Relaxed surfaces of ZnPo (F-43m)

Miller indices refer to the conventional cell with roughly a = 6.3 Å. A slab's termination, or an adsorbate's site, needn't be the most stable one. Unless it was free, the lattice is the bulk crystal's, which may come from another functional.

A (110) slab (7 Po and 7 Zn atoms), relaxed in r2SCAN+rVV10:
14
Lattice="4.4458 0 0 0 6.2873 0 0 0 27.6373" pbc="T T F"
Po 2.223 1.652 6.931
Zn 0 0.4 7.734
Zn 2.223 3.017 9.27
Po 0 4.611 9.411
Po 2.223 1.509 11.572
Zn 0 6.214 11.618
Zn 2.223 3.057 13.819
Po 0 4.633 13.819
Zn 0 6.214 16.02
Po 2.223 1.509 16.065
Po 0 4.611 18.226
Zn 2.223 3.017 18.367
Zn 0 0.4 19.903
Po 2.223 1.652 20.706

A (100) slab (10 Po and 10 Zn atoms), relaxed in r2SCAN+rVV10:
20
Lattice="6.2873 0 0 0 6.2873 0 0 0 30.0182" pbc="T T F"
Zn 0 0 8.628
Po 1.794 1.79 8.627
Po 4.494 4.498 8.627
Zn 3.144 0 10.27
Zn 0 3.144 10.26
Po 4.739 1.554 11.867
Po 1.548 4.733 11.867
Zn 3.144 3.144 13.406
Zn 0 0 13.467
Po 1.593 1.572 15.009
Po 4.694 4.715 15.009
Zn 3.144 0 16.613
Zn 0 3.144 16.551
Po 4.739 1.589 18.152
Po 1.548 4.698 18.152
Zn 3.144 3.144 19.748
Zn 0 0 19.758
Po 1.794 1.354 21.391
Zn 0 3.144 21.39
Po 4.494 4.933 21.391

A (331) slab (11 Po and 11 Zn atoms), relaxed in r2SCAN+rVV10 with the first 10 atoms held:
22
Lattice="4.4458 0 0 2.2229 9.6893 0 0 0 29.0846" pbc="T T F"
Po 2.223 2.55 11.477
Zn 4.446 1.02 11.838
Po 4.446 6.12 12.92
Zn 2.223 4.59 13.28
Po 0 0 14.362
Zn 4.446 8.159 14.723
Po 2.223 3.57 15.804
Zn 4.446 2.04 16.165
Po 4.446 7.139 17.247
Zn 2.223 5.61 17.607
Po 2.223 1.641 7.027
Zn 4.446 0.621 8.064
Po 4.446 5.156 8.375
Zn 2.223 3.671 8.875
Po 2.223 8.603 10.142
Zn 4.446 7.002 10.252
Po 4.446 0.886 18.671
Zn 4.446 9.046 19.183
Zn 4.446 3.185 19.911
Po 2.223 4.617 20.262
Zn 2.223 7.061 21.375
Po 4.446 8.43 21.845

A (211) slab (24 Po and 24 Zn atoms), relaxed in r2SCAN+rVV10 with the first 20 atoms held:
48
Lattice="8.8915 0 0 0 10.8899 0 0 0 29.7006" pbc="T T F"
Po 0 4.537 12.284
Po 4.446 4.537 12.284
Zn 0 7.26 12.284
Zn 4.446 7.26 12.284
Po 2.223 0.907 13.567
Po 6.669 0.907 13.567
Zn 2.223 3.63 13.567
Zn 6.669 3.63 13.567
Zn 0 0 14.85
Zn 4.446 0 14.85
Po 0 8.167 14.85
Po 4.446 8.167 14.85
Po 2.223 4.537 16.134
Po 6.669 4.537 16.134
Zn 2.223 7.26 16.134
Zn 6.669 7.26 16.134
Po 0 0.907 17.417
Po 4.446 0.907 17.417
Zn 0 3.63 17.417
Zn 4.446 3.63 17.417
Po 0 7.941 6.953
Po 2.297 4.403 8.203
Po 6.595 4.403 8.203
Zn 0 10.107 8.287
Zn 1.753 6.893 8.777
Zn 7.139 6.893 8.777
Po 4.446 0.869 9.403
Zn 0 3.963 9.559
Zn 4.446 3.597 9.726
Po 0 1.13 9.968
Zn 2.406 0.156 10.966
Zn 6.485 0.156 10.966
Po 2.229 8.252 11.027
Po 6.662 8.252 11.027
Po 2.319 8.204 18.686
Po 6.572 8.204 18.686
Zn 2.211 0.08 18.799
Zn 6.681 0.08 18.799
Zn 0 7.111 19.351
Po 4.446 4.642 19.958
Po 0 4.513 20.055
Zn 4.446 7.455 20.335
Zn 2.333 3.174 20.614
Zn 6.559 3.174 20.614
Po 2.018 0.72 21.419
Po 6.874 0.72 21.419
Zn 4.446 10.543 21.834
Po 4.446 8.118 22.817
